Relaxed point defects in CsTlH2Se2 (I4/m)

Each is one defect in a periodic cell, named by the atoms that it adds and removes. Nearby atoms may have rearranged, and its site needn't be the most stable one. Unless it was free, the lattice is the bulk crystal's, which may come from another functional.

Ge in place of one Se atom (Cs8GeH16Se15Tl8, charge +1, atomic moments summing to 0.6 μB), loosely relaxed in r2SCAN+rVV10:
48
Lattice="-8.0043 8.0043 0 8.0043 8.0043 0 0 8.0043 -9.5141" pbc="T T T"
Se -1.856 14.355 -9.511
Se 1.83 17.506 -9.495
Se 1.897 10.035 -9.392
Se 6.229 14.482 -9.416
Se -1.98 10.115 -9.264
H 4.062 12.393 -9.289
H 4.56 17.851 -9.317
Se -1.774 18.02 -9.281
H -1.721 21.007 -9.348
H -3.25 17.983 -9.097
Tl -0.277 8.345 -7.301
Tl -0.306 16.32 -7.268
Cs 0.253 12.393 -7.218
Tl -3.639 11.912 -7.13
Cs 3.805 15.773 -7.105
Cs -4.275 15.886 -7.112
Cs 0.14 20.317 -7.095
Tl 4.161 11.906 -6.513
Se -2.079 10.015 -5.032
H -0.728 18.13 -4.985
Se 1.878 18.131 -5.025
Se 5.792 9.994 -4.908
H -0.598 10.225 -4.913
Se -2.062 13.837 -4.858
H -2.069 15.327 -4.857
H -2.102 7.352 -4.758
Se 1.956 10.351 -4.707
H 1.953 8.865 -4.638
Se 5.895 13.879 -4.609
H 1.946 16.701 -4.626
H 0.654 14.018 -4.484
Se 2.144 14.071 -4.494
H 0.364 6.014 -4.447
Se 1.85 6.232 -4.435
Tl -4.302 12.054 -3.518
Tl 3.721 12.134 -2.622
Cs -0.256 3.794 -2.408
Cs 4.161 8.075 -2.364
Cs -3.954 8.328 -2.316
Cs -0.285 11.994 -2.347
Tl -0.146 8.059 -2.146
Tl 0.341 15.872 -1.765
Ge 2.882 4.002 -0.708
H 1.85 5.196 -0.5
H -4.46 6.024 -0.236
Se 2.067 13.834 -0.163
H -1.924 4.868 -0.104
H 1.88 10.978 -0.098

N in place of one Se atom (Cs8H16NSe15Tl8, charge -1), loosely relaxed in r2SCAN+rVV10:
48
Lattice="-8.0043 8.0043 0 8.0043 8.0043 0 0 8.0043 -9.5141" pbc="T T T"
H 2.172 11.151 -9.496
H 2.077 14.902 -9.472
Se 2.051 17.908 -9.478
H 4.795 17.897 -9.503
Se -1.891 18.01 -9.502
N 1.105 14.582 -9.423
H 2.227 19.384 -9.445
Tl 0.129 15.843 -7.701
Tl 0.016 7.986 -7.54
Cs 0.189 12.183 -7.393
Cs 3.983 15.916 -7.16
Cs -3.84 16.02 -7.092
Cs 0.034 19.896 -7.137
Tl -3.938 12.01 -6.833
Tl 4.162 11.937 -6.589
Se -2.201 10.102 -4.951
H 2.083 8.771 -4.861
H -0.715 10.195 -4.943
Se 2.08 10.253 -4.858
H 0.813 5.862 -4.766
H -1.951 7.211 -4.768
Se -1.943 13.736 -4.784
Se -5.704 13.912 -4.794
H 0.779 13.876 -4.75
Se -5.902 10.256 -4.724
Se 6.042 13.733 -4.703
Se 2.267 13.939 -4.723
H -1.953 15.216 -4.706
H 2.099 16.775 -4.721
Se 5.779 10.111 -4.582
H -0.736 18.168 -4.618
Tl -3.815 11.953 -2.929
Tl 4.048 12.081 -2.681
Cs 3.908 7.962 -2.359
Cs -3.881 8.05 -2.448
Cs 0.058 11.821 -2.37
Cs 0.222 4.114 -2.171
Tl -0.008 15.889 -2.022
Tl 0.006 7.705 -1.67
H -2.173 4.466 -0.052
Se -1.718 1.886 -0.011
Se -2.34 5.941 -0.028
H -4.814 6.102 -0.018
Se 6.026 6.201 -0.032
Se -6 9.679 0.001
H -3.377 9.911 -0.034
H -1.916 12.721 -0.03
Se 1.69 14.102 -0.017

N in place of one Se atom (Cs8H16NSe15Tl8, charge +1), loosely relaxed in r2SCAN+rVV10:
48
Lattice="-8.0043 8.0043 0 8.0043 8.0043 0 0 8.0043 -9.5141" pbc="T T T"
Se -1.819 10.097 -9.491
Se -1.888 14.419 -9.497
H -3.405 17.84 -9.491
H 4.701 18.018 -9.458
Se 1.753 17.582 -9.394
Se -1.921 18.05 -9.445
H 3.456 11.741 -9.286
N 2.432 11.768 -9.347
Tl -0.079 8.204 -7.596
Cs 0.148 12.19 -7.263
Tl -0.369 16.353 -7.209
Cs 0.03 20.25 -7.181
Cs -4.143 16.031 -7.092
Cs 4.029 16.006 -7.108
Tl -3.956 12.032 -6.726
Tl 4.137 12.007 -6.552
H 2.016 16.868 -4.872
Se -2.159 10.144 -4.826
Se -5.995 10.349 -4.819
H -0.676 10.305 -4.847
Se 2.023 10.336 -4.756
Se -1.995 13.865 -4.786
Se 2.232 14.026 -4.761
H 0.745 5.977 -4.652
H -2.059 7.336 -4.702
H 2.012 8.852 -4.709
Se 5.88 10.106 -4.702
H 0.746 13.949 -4.733
Se 6.003 13.86 -4.668
Se -5.772 14.009 -4.661
H -2.159 15.332 -4.665
H -0.641 18.28 -4.736
Tl -3.822 12.096 -2.966
Tl 3.977 12.206 -2.796
Cs -4.085 8.155 -2.464
Cs 3.948 8.191 -2.382
Cs 0.006 4.118 -2.323
Cs -0.004 12.098 -2.338
Tl -0.329 8.276 -2
Tl -0.104 16.154 -2.014
H 2.298 4.205 -0.746
H -4.769 6.332 -0.067
Se 5.998 6.338 -0.073
H -1.946 12.866 -0.064
Se 1.755 14.292 -0.073
H -1.921 4.928 -0.028
Se -6.048 9.881 -0.006
H 1.885 11.044 -0.036

N in place of one Se atom (Cs8H16NSe15Tl8, atomic moments summing to 0.3 μB), loosely relaxed in r2SCAN+rVV10:
48
Lattice="-8.0043 8.0043 0 8.0043 8.0043 0 0 8.0043 -9.5141" pbc="T T T"
Se -1.888 10.11 -9.509
Se -6.28 14.408 -9.492
H -4.795 14.403 -9.454
Se 5.987 14.371 -9.505
Se -6.045 17.871 -9.484
H 3.019 11.959 -8.859
H 2.46 18.708 -8.548
Tl -0.179 16.269 -7.683
Tl 0.004 8.149 -7.486
Cs -0.076 20.158 -7.28
Cs 0.011 12.16 -7.249
Cs -3.952 16.094 -7.068
Cs 4.03 16.111 -7.107
Tl -4.249 11.958 -6.604
Tl 4.087 12.015 -6.427
H 1.784 16.754 -4.974
Se -5.977 14.105 -4.886
H 0.539 5.998 -4.835
H 2.004 8.837 -4.793
H -0.439 10.185 -4.76
H 0.763 13.989 -4.837
Se 2.257 13.994 -4.787
Se -1.877 14.106 -4.834
Se 1.834 18.231 -4.832
H -2.086 7.265 -4.727
Se 2.018 10.324 -4.711
Se 5.949 13.784 -4.656
H -0.767 18.341 -4.699
Se -1.907 9.919 -4.593
Se 5.756 10.193 -4.571
H -1.725 15.549 -4.498
Tl -3.75 12.144 -3.345
Tl 4.054 12.159 -2.6
Cs -4.206 8.166 -2.48
Cs 3.89 8.018 -2.391
Cs 0.114 4.167 -2.273
Tl -0.314 8.275 -2.332
Cs 0.087 12.245 -2.301
Tl -0.158 16.241 -1.932
H 2.728 3.96 -0.9
H -2.031 4.892 -0.051
Se -1.965 6.374 -0.147
H -3.337 9.871 -0.056
Se -1.853 10.029 -0.114
H 4.635 10.045 -0.101
H -2.047 12.894 -0.088
N 2.245 3.809 -0.005
Se 1.797 9.751 -0.032

N in place of one Se atom (Cs8H16NSe15Tl8, charge +2, atomic moments summing to 0.7 μB), loosely relaxed in r2SCAN+rVV10:
48
Lattice="-8.0043 8.0043 0 8.0043 8.0043 0 0 8.0043 -9.5141" pbc="T T T"
Se -1.84 10.094 -9.5
H -1.967 12.975 -9.458
Se -6.142 17.658 -9.478
Se 1.764 17.658 -9.451
H 4.68 18.052 -9.478
Se -1.913 14.46 -9.447
H -3.325 17.771 -9.443
Se -1.866 18.058 -9.436
H -1.915 20.92 -9.425
H 3.354 11.572 -9.291
Tl -0.332 8.149 -7.564
Cs 0.208 12.244 -7.292
Tl -0.364 16.362 -7.238
Cs 0.14 20.24 -7.168
Cs 3.876 16.065 -7.09
Cs -4.156 16.073 -7.01
Tl -3.923 12.092 -6.754
Tl 4.197 12.066 -6.551
Se -2.065 10.121 -4.911
H -2.05 7.369 -4.815
H -0.583 10.335 -4.845
Se -1.95 13.847 -4.815
H 1.98 16.863 -4.754
H 1.973 8.904 -4.666
Se 5.877 10.136 -4.699
Se -5.998 10.344 -4.699
Se 2.015 10.386 -4.738
H 0.768 13.91 -4.732
Se 6.022 13.896 -4.728
Se 2.252 14.015 -4.728
H -2.151 15.309 -4.701
H -0.646 18.35 -4.724
H 0.786 5.941 -4.648
Se -5.731 13.974 -4.628
Tl -3.742 12.049 -3.082
Tl 3.968 12.129 -2.82
Cs -4.023 8.13 -2.472
Cs 3.942 8.157 -2.373
Cs -0.093 4.225 -2.296
Cs 0.027 12.174 -2.288
Tl -0.156 16.182 -2.172
Tl -0.307 8.298 -2.001
H 2.408 3.768 -1.086
N 2.397 3.451 -0.117
H 1.903 11.116 -0.068
Se -6.242 6.433 -0.039
H -4.757 6.365 -0.028
Se 5.991 6.383 -0.024

N in place of one Se atom (Cs8H16NSe15Tl8, charge +3), loosely relaxed in r2SCAN+rVV10:
48
Lattice="-8.0043 8.0043 0 8.0043 8.0043 0 0 8.0043 -9.5141" pbc="T T T"
Se 1.826 17.758 -9.487
H -1.745 21.068 -9.475
N 3.498 12.283 -9.372
H -1.827 12.868 -9.37
Se -1.901 14.351 -9.359
Se 6.119 14.532 -9.41
Se -1.792 17.945 -9.368
H -3.62 19.798 -9.21
Se -1.587 10.062 -9.014
Tl -3.881 11.821 -7.59
Cs 0.583 12.324 -7.536
Cs -4.393 16.124 -7.269
Cs 3.651 15.895 -7.178
Tl -0.438 16.243 -7.125
Cs -0.051 20.122 -7.126
Tl -0.318 7.862 -6.928
Tl 4.161 11.999 -6.227
Se -2.283 13.601 -5.017
Se -2.519 10.053 -4.915
H -1.068 10.387 -4.861
Se 5.727 9.772 -4.795
Se -5.94 14.066 -4.846
H -2.507 15.049 -4.767
Se 1.76 18.242 -4.798
Se -2.062 6.132 -4.748
H -2.388 7.581 -4.733
Se 1.771 10.305 -4.732
H -0.8 17.913 -4.665
H 1.869 8.832 -4.607
H 0.584 13.892 -4.61
Se 2.059 14.035 -4.563
H 2.038 16.819 -4.493
H 0.65 5.961 -4.393
Tl -4.242 12.043 -3.814
Tl 3.413 12.007 -2.618
Cs -0.621 3.976 -2.422
Cs -0.401 12.065 -2.377
Cs 3.83 7.984 -2.339
Cs -4.065 8.06 -2.265
Tl -0.255 8.16 -1.892
Tl 0.092 16.063 -1.611
Se -5.279 11.501 -1.363
H 5.23 9.587 -0.226
H 3.767 5.243 -0.067
H -4.704 6.003 -0.123
H 1.645 11.219 -0.134
Se 1.813 13.963 -0.068
H -3.255 9.801 -0.016
